Relaxed structures: P3121 GeO2(10-10) on R-3m MgCN2(01-12)

3 cells of GeO2(10-10) on 5 of MgCN2(01-12), with [1-210] along [01-1-1]; the film is strained by +2.8% and −4.3% in the plane and +1.5% along its normal. The learned potential PET-MAD placed the film on the substrate, for up to three pairs of terminations. DFT then relaxed up to 6 Å on each side of the interface, with the rest of the substrate held and the rest of the film rigid, and the same atoms of each slab alone.

The interface (35 C, 45 Ge, 35 Mg, 70 N and 90 O atoms), relaxed in r2SCAN+rVV10:
275
Lattice="0 5.0642 0 -16.2143 0 0 0 0 53.76" pbc="T T F"
N -14.594 2.479 7.041
N -11.352 2.479 7.041
N -8.109 2.479 7.041
N -4.866 2.479 7.041
N -1.623 2.479 7.041
C -14.593 1.314 7.367
C -11.35 1.314 7.367
C -8.107 1.314 7.367
C -4.864 1.314 7.367
C -1.621 1.314 7.367
Mg -12.973 3.781 7.48
Mg -9.73 3.781 7.48
Mg -6.487 3.781 7.48
Mg -3.244 3.781 7.48
Mg -0.001 3.781 7.48
N -14.593 0.133 7.734
N -11.351 0.133 7.734
N -8.108 0.133 7.734
N -4.865 0.133 7.734
N -1.622 0.133 7.734
N -12.973 3.556 9.613
N -9.73 3.556 9.613
N -6.487 3.556 9.613
N -3.244 3.556 9.613
N -0.001 3.556 9.613
C -12.973 2.411 10.026
C -9.73 2.411 10.026
C -6.487 2.411 10.026
C -3.244 2.411 10.026
C -0.001 2.411 10.026
Mg -14.594 4.945 9.975
Mg -11.351 4.945 9.975
Mg -8.108 4.945 9.975
Mg -4.866 4.945 9.975
Mg -1.623 4.945 9.975
N -12.972 1.263 10.438
N -9.729 1.263 10.438
N -6.486 1.263 10.438
N -3.244 1.263 10.438
N -0.001 1.263 10.438
N -14.593 4.582 12.158
N -11.35 4.582 12.158
N -8.107 4.582 12.158
N -4.864 4.582 12.158
N -1.621 4.582 12.158
Mg -12.971 0.911 12.611
Mg -9.729 0.911 12.611
Mg -6.486 0.911 12.611
Mg -3.243 0.911 12.611
Mg 0 0.911 12.611
C -14.593 3.443 12.611
C -11.35 3.443 12.611
C -8.107 3.443 12.611
C -4.864 3.443 12.611
C -1.621 3.443 12.611
N -14.593 2.304 13.064
N -11.35 2.304 13.064
N -8.107 2.304 13.064
N -4.864 2.304 13.064
N -1.621 2.304 13.064
N -12.971 0.556 14.767
N -9.729 0.556 14.767
N -6.486 0.556 14.767
N -3.243 0.556 14.767
N 0 0.556 14.767
Mg -14.593 1.949 15.22
Mg -11.35 1.949 15.22
Mg -8.107 1.949 15.22
Mg -4.864 1.949 15.22
Mg -1.621 1.949 15.22
C -12.971 4.481 15.22
C -9.729 4.481 15.22
C -6.486 4.481 15.22
C -3.243 4.481 15.22
C 0 4.481 15.22
N -12.971 3.343 15.673
N -9.729 3.343 15.673
N -6.486 3.343 15.673
N -3.243 3.343 15.673
N 0 3.343 15.673
N -14.593 1.594 17.376
N -11.35 1.594 17.376
N -8.107 1.594 17.376
N -4.864 1.594 17.376
N -1.621 1.594 17.376
C -14.593 0.456 17.829
C -11.35 0.456 17.829
C -8.107 0.456 17.829
C -4.864 0.456 17.829
C -1.621 0.456 17.829
Mg -12.971 2.988 17.829
Mg -9.729 2.988 17.829
Mg -6.486 2.988 17.829
Mg -3.243 2.988 17.829
Mg 0 2.988 17.829
N -14.593 4.381 18.282
N -11.35 4.381 18.282
N -8.107 4.381 18.282
N -4.864 4.381 18.282
N -1.621 4.381 18.282
N -16.197 2.618 19.938
N -12.972 2.619 19.973
N -3.266 2.599 20.004
N -9.728 2.655 19.961
N -6.481 2.614 20.093
C -16.173 1.486 20.399
C -13.012 1.479 20.421
C -9.706 1.523 20.421
Mg -14.593 4.008 20.397
Mg -11.382 4.046 20.42
Mg -1.612 4.019 20.419
C -3.276 1.466 20.48
Mg -8.131 4.04 20.453
Mg -4.829 4.018 20.499
C -6.477 1.515 20.638
N -13.05 0.344 20.868
N -16.151 0.355 20.86
N -9.681 0.39 20.881
N -3.287 0.337 20.95
N -6.476 0.407 21.174
N -1.482 3.61 22.439
N -11.359 3.708 22.496
N -14.592 3.615 22.576
N -8.23 3.608 22.568
C -11.455 2.531 22.847
N -4.809 3.554 22.786
C -1.509 2.455 22.872
Mg -9.938 0.021 23.02
Mg -0.017 5.015 23.007
Mg -12.966 4.997 23.135
N -11.527 1.385 23.19
C -14.605 2.594 23.203
N -1.524 1.33 23.297
C -8.464 2.664 23.278
Mg -6.528 4.804 23.266
Mg -2.953 4.884 23.303
C -4.663 2.514 23.376
N -14.633 1.49 23.783
N -4.543 1.411 23.95
N -8.693 1.632 23.929
O -13 4.224 24.915
O -2.43 4.009 24.978
O -7.25 4.256 24.97
O -15.929 4.769 25.117
O -10.177 4.883 25.182
Ge -15.22 1.267 25.562
Ge -9.603 1.448 25.568
Ge -4.474 1.276 25.841
Ge -1.054 3.845 25.929
Ge -11.631 4.03 25.881
O -4.729 4.633 25.877
O -10.979 2.398 26.002
O -0.302 2.267 26.12
Ge -6.244 3.858 26.282
O -5.816 2.162 26.484
O -13.914 1.454 26.682
O -3.017 1.594 26.734
O -8.442 1.589 26.833
O -1.189 4.53 27.548
O -11.934 4.587 27.52
O -6.723 4.437 27.855
Ge -13.341 0.443 27.996
Ge -2.532 0.48 28.016
Ge -8.017 0.504 28.13
O -14.675 4.458 28.4
O -3.895 4.545 28.446
O -9.399 4.562 28.436
O -12.892 1.47 29.332
O -2.076 1.5 29.348
O -7.548 1.533 29.441
O -10.23 2.203 29.734
O -4.826 2.209 29.727
O -15.62 2.199 29.75
Ge -15.163 3.862 29.96
Ge -9.77 3.858 29.978
Ge -4.357 3.868 29.971
Ge -11.554 1.329 30.46
Ge -6.149 1.329 30.46
Ge -0.744 1.329 30.46
O -11.085 4.737 30.7
O -5.681 4.737 30.7
O -0.276 4.737 30.7
O -13.789 4.03 31.027
O -8.384 4.03 31.027
O -2.979 4.03 31.027
O -12.008 1.976 32.009
O -6.604 1.976 32.009
O -1.199 1.976 32.009
Ge -13.364 3.012 32.371
Ge -7.959 3.012 32.371
Ge -2.554 3.012 32.371
O -14.724 1.974 32.732
O -9.319 1.974 32.732
O -3.914 1.974 32.732
O -12.919 4.017 33.714
O -7.515 4.017 33.714
O -2.11 4.017 33.714
O -15.649 4.747 34.047
O -10.244 4.747 34.047
O -4.839 4.747 34.047
Ge -15.167 1.335 34.29
Ge -9.762 1.335 34.29
Ge -4.357 1.335 34.29
Ge -11.554 3.862 34.789
Ge -6.149 3.862 34.789
Ge -0.744 3.862 34.789
O -11.085 2.204 35.029
O -5.681 2.204 35.029
O -0.276 2.204 35.029
O -13.789 1.498 35.356
O -8.384 1.498 35.356
O -2.979 1.498 35.356
O -12.008 4.508 36.338
O -6.604 4.508 36.338
O -1.199 4.508 36.338
Ge -13.364 0.479 36.7
Ge -7.959 0.479 36.7
Ge -2.554 0.479 36.7
O -14.724 4.506 37.061
O -9.319 4.506 37.061
O -3.914 4.506 37.061
O -12.919 1.485 38.043
O -7.515 1.485 38.043
O -2.11 1.485 38.043
O -15.649 2.215 38.376
O -10.244 2.215 38.376
O -4.839 2.215 38.376
Ge -15.167 3.867 38.619
Ge -9.762 3.867 38.619
Ge -4.357 3.867 38.619
Ge -11.554 1.329 39.118
Ge -6.149 1.329 39.118
Ge -0.744 1.329 39.118
O -11.085 4.737 39.358
O -5.681 4.737 39.358
O -0.276 4.737 39.358
O -13.789 4.03 39.685
O -8.384 4.03 39.685
O -2.979 4.03 39.685
O -12.006 1.97 40.673
O -6.601 1.97 40.673
O -1.197 1.97 40.673
Ge -13.333 3.04 41.035
Ge -7.929 3.04 41.035
Ge -2.524 3.04 41.035
O -14.71 2.052 41.467
O -9.305 2.052 41.467
O -3.9 2.052 41.467
O -12.875 4.114 42.323
O -7.471 4.114 42.323
O -2.066 4.114 42.323
O -15.591 4.832 42.943
O -10.186 4.832 42.943
O -4.781 4.832 42.943
Ge -15.161 1.456 43.034
Ge -9.756 1.456 43.034
Ge -4.351 1.456 43.034
Ge -11.595 3.965 43.497
Ge -6.191 3.965 43.497
Ge -0.786 3.965 43.497
O -11.095 2.317 43.727
O -5.69 2.317 43.727
O -0.285 2.317 43.727
O -13.767 1.546 44.097
O -8.362 1.546 44.097
O -2.957 1.546 44.097
O -12.166 4.522 45.044
O -6.761 4.522 45.044
O -1.357 4.522 45.044
Ge -13.575 0.398 45.415
Ge -8.17 0.398 45.415
Ge -2.765 0.398 45.415
O -14.552 0.21 46.691
O -9.147 0.21 46.691
O -3.742 0.21 46.691

The strained slab of P3121 GeO2(10-10) alone (45 Ge and 90 O atoms), relaxed in r2SCAN+rVV10:
135
Lattice="0 5.0642 0 -16.2143 0 0 0 0 35.84" pbc="T T F"
O -13.294 1.136 7.114
O -10.429 1.415 7.236
O -8.426 3.829 7.387
O -5.593 4.96 7.449
O -0.141 2.381 7.674
O -11.234 3.903 7.762
Ge -11.817 0.521 7.883
Ge -14.918 1.378 7.926
O -15.396 4.783 7.862
Ge -9.827 2.881 7.98
Ge -6.868 3.97 8.165
O -2.072 4.772 8.295
O -6.258 2.43 8.59
Ge -0.544 3.902 8.552
Ge -5.208 1.051 8.748
O -3.681 1.448 9.318
O -9.028 2.201 9.418
O -14.474 1.972 9.504
O -6.875 0.069 9.586
O -12.005 0.618 9.617
Ge -2.397 0.134 10.07
O -0.857 4.071 10.297
Ge -8.322 0.928 10.354
Ge -13.539 0.87 10.455
O -3.873 4.313 10.602
O -14.406 4.464 10.726
O -9.366 4.639 10.677
O -1.98 1.282 11.414
O -7.551 1.664 11.7
O -13.011 1.686 11.866
O -10.228 2.223 11.958
O -4.838 2.194 11.994
O -15.594 2.201 12.067
Ge -15.175 3.886 12.193
Ge -9.76 3.884 12.224
Ge -4.335 3.854 12.2
Ge -11.557 1.334 12.712
Ge -6.152 1.334 12.712
Ge -0.748 1.334 12.712
O -11.089 4.741 12.951
O -5.684 4.741 12.951
O -0.279 4.741 12.951
O -13.792 4.034 13.278
O -8.388 4.034 13.278
O -2.983 4.034 13.278
O -12.012 1.98 14.26
O -6.607 1.98 14.26
O -1.202 1.98 14.26
Ge -13.367 3.016 14.622
Ge -7.963 3.016 14.622
Ge -2.558 3.016 14.622
O -14.727 1.978 14.983
O -9.322 1.978 14.983
O -3.918 1.978 14.983
O -12.923 4.021 15.966
O -7.518 4.021 15.966
O -2.113 4.021 15.966
O -15.652 4.751 16.298
O -10.247 4.751 16.298
O -4.842 4.751 16.298
Ge -15.17 1.339 16.541
Ge -9.766 1.339 16.541
Ge -4.361 1.339 16.541
Ge -11.557 3.866 17.041
Ge -6.152 3.866 17.041
Ge -0.748 3.866 17.041
O -11.089 2.209 17.28
O -5.684 2.209 17.28
O -0.279 2.209 17.28
O -13.792 1.502 17.608
O -8.388 1.502 17.608
O -2.983 1.502 17.608
O -12.012 4.513 18.589
O -6.607 4.513 18.589
O -1.202 4.513 18.589
Ge -13.367 0.484 18.951
Ge -7.963 0.484 18.951
Ge -2.558 0.484 18.951
O -14.727 4.51 19.312
O -9.322 4.51 19.312
O -3.918 4.51 19.312
O -12.923 1.489 20.295
O -7.518 1.489 20.295
O -2.113 1.489 20.295
O -15.652 2.219 20.627
O -10.247 2.219 20.627
O -4.842 2.219 20.627
Ge -15.17 3.871 20.871
Ge -9.766 3.871 20.871
Ge -4.361 3.871 20.871
Ge -11.557 1.334 21.37
Ge -6.152 1.334 21.37
Ge -0.748 1.334 21.37
O -11.089 4.741 21.609
O -5.684 4.741 21.609
O -0.279 4.741 21.609
O -13.792 4.034 21.937
O -8.388 4.034 21.937
O -2.983 4.034 21.937
O -12.01 1.974 22.924
O -6.605 1.974 22.924
O -1.2 1.974 22.924
Ge -13.337 3.044 23.286
Ge -7.932 3.044 23.286
Ge -2.527 3.044 23.286
O -14.713 2.056 23.719
O -9.309 2.056 23.719
O -3.904 2.056 23.719
O -12.879 4.118 24.574
O -7.474 4.118 24.574
O -2.069 4.118 24.574
O -15.594 4.837 25.195
O -10.189 4.837 25.195
O -4.785 4.837 25.195
Ge -15.164 1.46 25.285
Ge -9.76 1.46 25.285
Ge -4.355 1.46 25.285
Ge -11.599 3.97 25.748
Ge -6.194 3.97 25.748
Ge -0.789 3.97 25.748
O -11.098 2.322 25.979
O -5.694 2.322 25.979
O -0.289 2.322 25.979
O -13.77 1.551 26.349
O -8.365 1.551 26.349
O -2.961 1.551 26.349
O -12.169 4.527 27.296
O -6.765 4.527 27.296
O -1.36 4.527 27.296
Ge -13.578 0.402 27.666
Ge -8.173 0.402 27.666
Ge -2.768 0.402 27.666
O -14.555 0.215 28.942
O -9.15 0.215 28.942
O -3.745 0.215 28.942

The interface (35 C, 45 Ge, 35 Mg, 70 N and 90 O atoms), relaxed in r2SCAN+rVV10:
275
Lattice="0 5.0642 0 -16.2143 0 0 0 0 51.84" pbc="T T F"
N -14.594 2.479 6.698
N -11.352 2.479 6.698
N -8.109 2.479 6.698
N -4.866 2.479 6.698
N -1.623 2.479 6.698
C -14.593 1.314 7.024
C -11.35 1.314 7.024
C -8.107 1.314 7.024
C -4.864 1.314 7.024
C -1.621 1.314 7.024
Mg -12.973 3.781 7.138
Mg -9.73 3.781 7.138
Mg -6.487 3.781 7.138
Mg -3.244 3.781 7.138
Mg -0.001 3.781 7.138
N -14.593 0.133 7.392
N -11.351 0.133 7.392
N -8.108 0.133 7.392
N -4.865 0.133 7.392
N -1.622 0.133 7.392
N -12.973 3.556 9.27
N -9.73 3.556 9.27
N -6.487 3.556 9.27
N -3.244 3.556 9.27
N -0.001 3.556 9.27
Mg -14.594 4.945 9.633
Mg -11.351 4.945 9.633
Mg -8.108 4.945 9.633
Mg -4.866 4.945 9.633
Mg -1.623 4.945 9.633
C -12.973 2.411 9.684
C -9.73 2.411 9.684
C -6.487 2.411 9.684
C -3.244 2.411 9.684
C -0.001 2.411 9.684
N -12.972 1.263 10.096
N -9.729 1.263 10.096
N -6.486 1.263 10.096
N -3.244 1.263 10.096
N -0.001 1.263 10.096
N -14.593 4.582 11.815
N -11.35 4.582 11.815
N -8.107 4.582 11.815
N -4.864 4.582 11.815
N -1.621 4.582 11.815
Mg -12.971 0.911 12.268
Mg -9.729 0.911 12.268
Mg -6.486 0.911 12.268
Mg -3.243 0.911 12.268
Mg 0 0.911 12.268
C -14.593 3.443 12.268
C -11.35 3.443 12.268
C -8.107 3.443 12.268
C -4.864 3.443 12.268
C -1.621 3.443 12.268
N -14.593 2.304 12.721
N -11.35 2.304 12.721
N -8.107 2.304 12.721
N -4.864 2.304 12.721
N -1.621 2.304 12.721
N -12.971 0.556 14.425
N -9.729 0.556 14.425
N -6.486 0.556 14.425
N -3.243 0.556 14.425
N 0 0.556 14.425
Mg -14.593 1.949 14.878
Mg -11.35 1.949 14.878
Mg -8.107 1.949 14.878
Mg -4.864 1.949 14.878
Mg -1.621 1.949 14.878
C -12.971 4.481 14.878
C -9.729 4.481 14.878
C -6.486 4.481 14.878
C -3.243 4.481 14.878
C 0 4.481 14.878
N -12.971 3.343 15.331
N -9.729 3.343 15.331
N -6.486 3.343 15.331
N -3.243 3.343 15.331
N 0 3.343 15.331
N -14.593 1.594 17.034
N -11.35 1.594 17.034
N -8.107 1.594 17.034
N -4.864 1.594 17.034
N -1.621 1.594 17.034
C -14.593 0.456 17.487
C -11.35 0.456 17.487
C -8.107 0.456 17.487
C -4.864 0.456 17.487
C -1.621 0.456 17.487
Mg -12.971 2.988 17.487
Mg -9.729 2.988 17.487
Mg -6.486 2.988 17.487
Mg -3.243 2.988 17.487
Mg 0 2.988 17.487
N -14.593 4.381 17.94
N -11.35 4.381 17.94
N -8.107 4.381 17.94
N -4.864 4.381 17.94
N -1.621 4.381 17.94
N -16.197 2.642 19.635
N -9.731 2.634 19.619
N -12.984 2.629 19.651
N -6.482 2.606 19.698
N -3.247 2.633 19.67
C -16.174 1.505 20.09
C -13 1.486 20.09
C -9.709 1.496 20.066
C -3.262 1.492 20.111
Mg -14.595 4.032 20.088
Mg -11.358 4.031 20.076
Mg -8.117 4.021 20.104
Mg -4.869 4.027 20.133
Mg -1.582 4.039 20.093
C -6.488 1.49 20.21
N -13.014 0.345 20.524
N -3.278 0.348 20.546
N -16.151 0.373 20.545
N -9.684 0.359 20.512
N -6.493 0.373 20.718
N -8.236 3.548 22.242
N -11.349 3.73 22.173
N -1.501 3.73 22.186
N -4.888 3.65 22.361
N -14.613 3.689 22.358
C -11.368 2.556 22.55
C -1.53 2.565 22.593
Mg -9.897 0.005 22.672
Mg -12.854 5.024 22.708
Mg -3.049 5.003 22.668
Mg -0.05 0.042 22.802
C -8.267 2.49 22.807
C -14.591 2.59 22.845
N -11.385 1.409 22.887
C -4.777 2.579 22.915
Mg -6.519 4.937 22.929
N -1.558 1.424 22.964
N -8.273 1.344 23.297
N -14.586 1.424 23.271
N -4.696 1.452 23.419
O -2.964 4.663 24.59
O -7.295 4.374 24.689
O -12.931 4.763 24.69
Ge -14.188 0.777 25.018
O -10.026 5.029 25.013
Ge -8.343 0.581 25.061
Ge -3.865 0.925 25.101
O -15.795 5.054 25.133
O -5.41 0.519 25.782
O -3.167 2.169 26.105
O -13.996 2.066 26.167
O -8.356 1.835 26.253
O -11.278 2.892 26.396
O -0.481 2.784 26.525
Ge -10.794 4.553 26.538
Ge -0.065 4.449 26.72
O -5.849 2.851 26.856
Ge -5.544 4.518 27.131
Ge -1.848 1.943 27.213
Ge -12.57 2.055 27.202
O -1.364 0.284 27.44
O -12.01 0.414 27.388
Ge -7.149 1.903 27.524
O -9.423 4.596 27.666
O -14.863 4.661 27.741
O -3.977 4.695 27.878
O -6.773 0.28 28.057
O -13.062 2.678 28.749
O -2.246 2.569 28.796
O -7.751 2.635 28.964
Ge -14.42 3.71 29.144
Ge -9.077 3.748 29.149
Ge -3.555 3.65 29.192
O -15.784 2.691 29.527
O -10.457 2.743 29.529
O -4.97 2.681 29.533
O -14.007 4.732 30.5
O -8.602 4.732 30.5
O -3.197 4.732 30.5
O -11.331 0.398 30.832
O -5.926 0.398 30.832
O -0.521 0.398 30.832
Ge -10.849 2.05 31.076
Ge -5.445 2.05 31.076
Ge -0.04 2.05 31.076
Ge -12.641 4.577 31.575
Ge -7.236 4.577 31.575
Ge -1.831 4.577 31.575
O -12.173 2.92 31.814
O -6.768 2.92 31.814
O -1.363 2.92 31.814
O -14.876 2.213 32.142
O -9.471 2.213 32.142
O -4.067 2.213 32.142
O -13.095 0.159 33.123
O -7.691 0.159 33.123
O -2.286 0.159 33.123
Ge -14.451 1.195 33.486
Ge -9.046 1.195 33.486
Ge -3.642 1.195 33.486
O -15.811 0.157 33.846
O -10.406 0.157 33.846
O -5.001 0.157 33.846
O -14.007 2.2 34.829
O -8.602 2.2 34.829
O -3.197 2.2 34.829
O -11.331 2.93 35.161
O -5.926 2.93 35.161
O -0.521 2.93 35.161
Ge -10.849 4.582 35.405
Ge -5.445 4.582 35.405
Ge -0.04 4.582 35.405
Ge -12.641 2.045 35.904
Ge -7.236 2.045 35.904
Ge -1.831 2.045 35.904
O -12.173 0.388 36.143
O -6.768 0.388 36.143
O -1.363 0.388 36.143
O -14.876 4.745 36.471
O -9.471 4.745 36.471
O -4.067 4.745 36.471
O -13.095 2.692 37.452
O -7.691 2.692 37.452
O -2.286 2.692 37.452
Ge -14.451 3.727 37.815
Ge -9.046 3.727 37.815
Ge -3.642 3.727 37.815
O -15.811 2.689 38.176
O -10.406 2.689 38.176
O -5.001 2.689 38.176
O -14.007 4.732 39.158
O -8.602 4.732 39.158
O -3.197 4.732 39.158
O -11.331 0.398 39.491
O -5.926 0.398 39.491
O -0.521 0.398 39.491
Ge -10.849 2.05 39.734
Ge -5.445 2.05 39.734
Ge -0.04 2.05 39.734
Ge -12.66 4.6 40.237
Ge -7.256 4.6 40.237
Ge -1.851 4.6 40.237
O -12.111 2.97 40.512
O -6.706 2.97 40.512
O -1.302 2.97 40.512
O -14.85 2.172 40.792
O -9.445 2.172 40.792
O -4.041 2.172 40.792
O -13.247 0.129 41.755
O -7.842 0.129 41.755
O -2.438 0.129 41.755
Ge -14.405 1.343 42.291
Ge -9 1.343 42.291
Ge -3.595 1.343 42.291
O -10.92 1.147 42.707
O -5.515 1.147 42.707
O -0.11 1.147 42.707
O -13.492 2.682 43.065
O -8.087 2.682 43.065
O -2.682 2.682 43.065
Ge -12.012 2.211 43.768
Ge -6.607 2.211 43.768
Ge -1.202 2.211 43.768
O -14.335 0.43 44.005
O -8.93 0.43 44.005
O -3.526 0.43 44.005
Ge -15.988 0.083 44.23
Ge -10.583 0.083 44.23
Ge -5.178 0.083 44.23
O -10.94 3.482 44.235
O -5.535 3.482 44.235
O -0.13 3.482 44.235
O -11.767 1.055 45.105
O -6.362 1.055 45.105
O -0.957 1.055 45.105

The strained slab of P3121 GeO2(10-10) alone (45 Ge and 90 O atoms), relaxed in r2SCAN+rVV10:
135
Lattice="0 5.0642 0 -16.2143 0 0 0 0 33.6" pbc="T T F"
O -13.088 4.389 6.914
O -7.684 4.391 6.913
O -2.279 4.39 6.914
O -15.8 5.038 6.872
O -10.396 5.038 6.872
O -4.991 5.038 6.872
Ge -14.348 0.137 7.794
Ge -8.943 0.138 7.794
Ge -3.538 0.138 7.794
Ge -11.623 4.314 7.858
Ge -6.219 4.316 7.856
Ge -0.814 4.315 7.857
O -13.909 1.784 8.136
O -8.505 1.785 8.136
O -3.1 1.784 8.136
O -11.27 2.681 8.31
O -5.866 2.682 8.309
O -0.46 2.681 8.31
Ge -12.494 1.82 9.197
Ge -7.089 1.821 9.196
Ge -1.684 1.82 9.197
O -6.551 0.169 9.35
O -14.737 4.469 9.347
O -9.332 4.47 9.347
O -3.927 4.47 9.347
O -11.956 0.168 9.351
O -1.146 0.168 9.35
O -13.003 2.533 10.69
O -7.598 2.533 10.689
O -2.193 2.533 10.69
Ge -14.369 3.635 10.812
Ge -8.964 3.635 10.812
Ge -3.559 3.635 10.812
O -15.768 2.655 11.154
O -10.364 2.655 11.154
O -4.959 2.655 11.154
O -14 4.716 12.132
O -8.595 4.716 12.132
O -3.19 4.716 12.132
O -11.324 0.382 12.464
O -5.919 0.382 12.464
O -0.514 0.382 12.464
Ge -10.842 2.034 12.708
Ge -5.438 2.034 12.708
Ge -0.033 2.034 12.708
Ge -12.634 4.561 13.207
Ge -7.229 4.561 13.207
Ge -1.824 4.561 13.207
O -12.165 2.904 13.446
O -6.761 2.904 13.446
O -1.356 2.904 13.446
O -14.869 2.197 13.774
O -9.464 2.197 13.774
O -4.059 2.197 13.774
O -13.088 0.144 14.755
O -7.684 0.144 14.755
O -2.279 0.144 14.755
Ge -14.444 1.179 15.118
Ge -9.039 1.179 15.118
Ge -3.635 1.179 15.118
O -15.804 0.141 15.479
O -10.399 0.141 15.479
O -4.994 0.141 15.479
O -14 2.184 16.461
O -8.595 2.184 16.461
O -3.19 2.184 16.461
O -11.324 2.914 16.794
O -5.919 2.914 16.794
O -0.514 2.914 16.794
Ge -10.842 4.566 17.037
Ge -5.438 4.566 17.037
Ge -0.033 4.566 17.037
Ge -12.634 2.029 17.536
Ge -7.229 2.029 17.536
Ge -1.824 2.029 17.536
O -12.165 0.372 17.775
O -6.761 0.372 17.775
O -1.356 0.372 17.775
O -14.869 4.729 18.103
O -9.464 4.729 18.103
O -4.059 4.729 18.103
O -13.088 2.676 19.084
O -7.684 2.676 19.084
O -2.279 2.676 19.084
Ge -14.444 3.711 19.447
Ge -9.039 3.711 19.447
Ge -3.635 3.711 19.447
O -15.804 2.674 19.808
O -10.399 2.674 19.808
O -4.994 2.674 19.808
O -14 4.716 20.79
O -8.595 4.716 20.79
O -3.19 4.716 20.79
O -11.324 0.382 21.123
O -5.919 0.382 21.123
O -0.514 0.382 21.123
Ge -10.842 2.034 21.366
Ge -5.438 2.034 21.366
Ge -0.033 2.034 21.366
Ge -12.653 4.584 21.869
Ge -7.248 4.584 21.869
Ge -1.844 4.584 21.869
O -12.104 2.954 22.144
O -6.699 2.954 22.144
O -1.294 2.954 22.144
O -14.843 2.157 22.424
O -9.438 2.157 22.424
O -4.034 2.157 22.424
O -13.24 0.113 23.387
O -7.835 0.113 23.387
O -2.431 0.113 23.387
Ge -14.398 1.327 23.923
Ge -8.993 1.327 23.923
Ge -3.588 1.327 23.923
O -10.912 1.131 24.339
O -5.508 1.131 24.339
O -0.103 1.131 24.339
O -13.484 2.666 24.697
O -8.08 2.666 24.697
O -2.675 2.666 24.697
Ge -12.005 2.195 25.4
Ge -6.6 2.195 25.4
Ge -1.195 2.195 25.4
O -14.328 0.414 25.637
O -8.923 0.414 25.637
O -3.518 0.414 25.637
Ge -15.981 0.067 25.862
Ge -10.576 0.067 25.862
Ge -5.171 0.067 25.862
O -10.933 3.466 25.867
O -5.528 3.466 25.867
O -0.123 3.466 25.867
O -11.76 1.039 26.737
O -6.355 1.039 26.737
O -0.95 1.039 26.737
